Relaxed structures: Fm-3m NbC(100) on Fm-3m Cu(100)

5 cells of NbC(100) on 8 of Cu(100), with [031] along [001]; the film is strained by +0.9% and +0.9% in the plane and +0.0% along its normal. The learned potential PET-MAD placed the film on the substrate, for up to three pairs of terminations. DFT then relaxed up to 6 Å on each side of the interface, with the rest of the substrate held and the rest of the film rigid, and the same atoms of each slab alone.

The interface (30 C, 56 Cu and 30 Nb atoms), relaxed in r2SCAN+rVV10:
116
Lattice="5.0479 5.0479 0 -5.0479 5.0479 0 0 0 38.4" pbc="T T F"
Cu 0 2.523 7.253
Cu -2.524 5.047 7.253
Cu 0 5.047 7.253
Cu 2.524 5.047 7.253
Cu -2.524 7.571 7.253
Cu 0 7.571 7.253
Cu 2.524 7.571 7.253
Cu 0 10.095 7.253
Cu 1.261 1.261 8.971
Cu -1.263 3.784 8.971
Cu 1.261 3.784 8.971
Cu 3.785 3.785 8.971
Cu -1.263 6.308 8.971
Cu 1.261 6.308 8.971
Cu 3.785 6.308 8.971
Cu 1.261 8.832 8.971
Cu 0.001 0.001 10.749
Cu -2.523 2.525 10.749
Cu 0.001 2.525 10.749
Cu 2.525 2.525 10.749
Cu -2.523 5.049 10.749
Cu 0.001 5.049 10.749
Cu 2.525 5.049 10.749
Cu 0.001 7.573 10.749
Cu -1.262 1.262 12.502
Cu 1.262 1.262 12.502
Cu -3.786 3.786 12.502
Cu -1.262 3.786 12.502
Cu 1.262 3.786 12.502
Cu 3.786 3.786 12.502
Cu -1.262 6.31 12.502
Cu 1.262 6.31 12.502
Cu -0.001 0 14.232
Cu 0 5.048 14.232
Cu -2.524 2.523 14.284
Cu 0.033 2.539 14.272
Cu 2.524 2.524 14.299
Cu 2.539 5.014 14.272
Cu -2.54 5.08 14.272
Cu -0.033 7.556 14.272
Cu -1.175 1.22 15.968
Cu -1.222 3.873 15.967
Cu 1.222 6.222 15.967
Cu 1.174 8.873 15.966
Cu 1.265 1.309 16.139
Cu 1.308 3.781 16.14
Cu -1.31 6.314 16.139
Cu -1.268 8.786 16.14
Cu -2.524 2.524 17.394
Cu -0.002 5.05 17.846
Cu 5.047 5.046 17.846
Cu -0.146 2.643 17.865
Cu -2.643 4.902 17.862
Cu 2.641 5.193 17.866
Cu 0.146 7.455 17.863
Cu -2.525 7.569 18.027
C -0.479 3.505 19.845
C -3.515 4.57 19.842
C 3.503 5.517 19.844
C 0.468 6.582 19.842
C 2.519 2.52 20.013
Nb 2.518 7.568 20.041
Nb 0.545 1.471 20.105
Nb 1.47 4.492 20.105
Nb -1.481 5.594 20.105
Nb -0.556 8.616 20.105
C 0.498 1.503 22.211
Nb 2.518 2.519 22.249
Nb -0.53 3.521 22.218
Nb -3.531 4.519 22.217
C 1.502 4.54 22.211
C -1.514 5.547 22.211
Nb 3.52 5.568 22.218
Nb 0.52 6.566 22.218
C 2.518 7.567 22.17
C -0.509 8.583 22.211
Nb 0.504 1.506 24.426
C -0.51 3.528 24.431
C -3.538 4.538 24.431
Nb 1.505 4.532 24.426
C 3.526 5.548 24.431
Nb -1.518 5.554 24.426
C 0.499 6.56 24.431
Nb 2.519 7.567 24.42
Nb -0.515 8.58 24.426
C 2.518 2.519 24.454
C 0.499 1.51 26.655
Nb 2.518 2.519 26.655
Nb -0.51 3.529 26.655
Nb -3.539 4.538 26.655
C 1.509 4.538 26.655
C -1.52 5.548 26.655
Nb 3.528 5.548 26.655
Nb 0.499 6.558 26.655
C 2.518 7.567 26.655
C -0.51 8.577 26.655
Nb 0.5 1.509 28.847
Nb 1.51 4.538 28.847
Nb -1.519 5.547 28.847
Nb 2.52 7.566 28.847
Nb -0.509 8.576 28.847
C -0.509 3.527 28.905
C -3.538 4.537 28.905
C 3.529 5.546 28.905
C 0.501 6.556 28.905
C -2.528 7.566 28.905
Nb 2.52 2.52 30.962
Nb -0.509 3.529 30.962
Nb -3.538 4.539 30.962
Nb 3.529 5.548 30.962
Nb 0.5 6.558 30.962
C 0.501 1.507 31.171
C 1.511 4.536 31.171
C -1.518 5.545 31.171
C 2.521 7.564 31.171
C -0.508 8.574 31.171

The strained slab of Fm-3m NbC(100) alone (30 C and 30 Nb atoms), relaxed in r2SCAN+rVV10:
60
Lattice="5.0479 5.0479 0 -5.0479 5.0479 0 0 0 25.6" pbc="T T F"
C -0.506 3.53 7.213
C -3.535 4.54 7.213
C 3.532 5.549 7.213
C 0.503 6.559 7.213
C -2.525 7.568 7.213
Nb 0.503 1.512 7.376
Nb 1.513 4.54 7.377
Nb -1.516 5.55 7.376
Nb 2.522 7.569 7.376
Nb -0.506 8.578 7.377
C 0.504 1.511 9.437
C 1.513 4.54 9.437
C -1.516 5.549 9.437
C 2.523 7.568 9.437
C -0.506 8.578 9.437
Nb 2.522 2.521 9.509
Nb -0.507 3.53 9.508
Nb -3.535 4.54 9.509
Nb 3.532 5.549 9.509
Nb 0.503 6.559 9.509
Nb 0.505 1.511 11.674
Nb -2.522 2.522 11.674
C -0.506 3.53 11.721
C -3.535 4.539 11.721
Nb 1.512 4.539 11.674
Nb -1.517 5.547 11.674
C 3.532 5.548 11.721
C 0.504 6.558 11.721
C -2.525 7.568 11.721
Nb -0.504 8.578 11.674
C 0.504 1.51 13.925
Nb -0.505 3.53 13.925
Nb -3.534 4.539 13.925
C 1.514 4.539 13.925
C -1.515 5.549 13.925
Nb 3.533 5.549 13.925
Nb 0.504 6.558 13.925
Nb -2.524 7.568 13.925
C 2.523 7.568 13.925
C -0.505 8.578 13.925
Nb 0.506 1.51 16.117
Nb 1.515 4.539 16.117
Nb -1.514 5.548 16.117
Nb 2.525 7.567 16.117
Nb -0.504 8.577 16.117
C -0.504 3.528 16.175
C -3.533 4.538 16.175
C 3.534 5.547 16.175
C 0.506 6.557 16.175
C -2.523 7.566 16.175
Nb -0.504 3.53 18.232
Nb -3.533 4.54 18.232
Nb 3.534 5.549 18.232
Nb 0.506 6.559 18.232
Nb -2.523 7.568 18.232
C 0.506 1.508 18.441
C 1.516 4.537 18.441
C -1.513 5.546 18.441
C 2.526 7.565 18.441
C -0.503 8.575 18.441
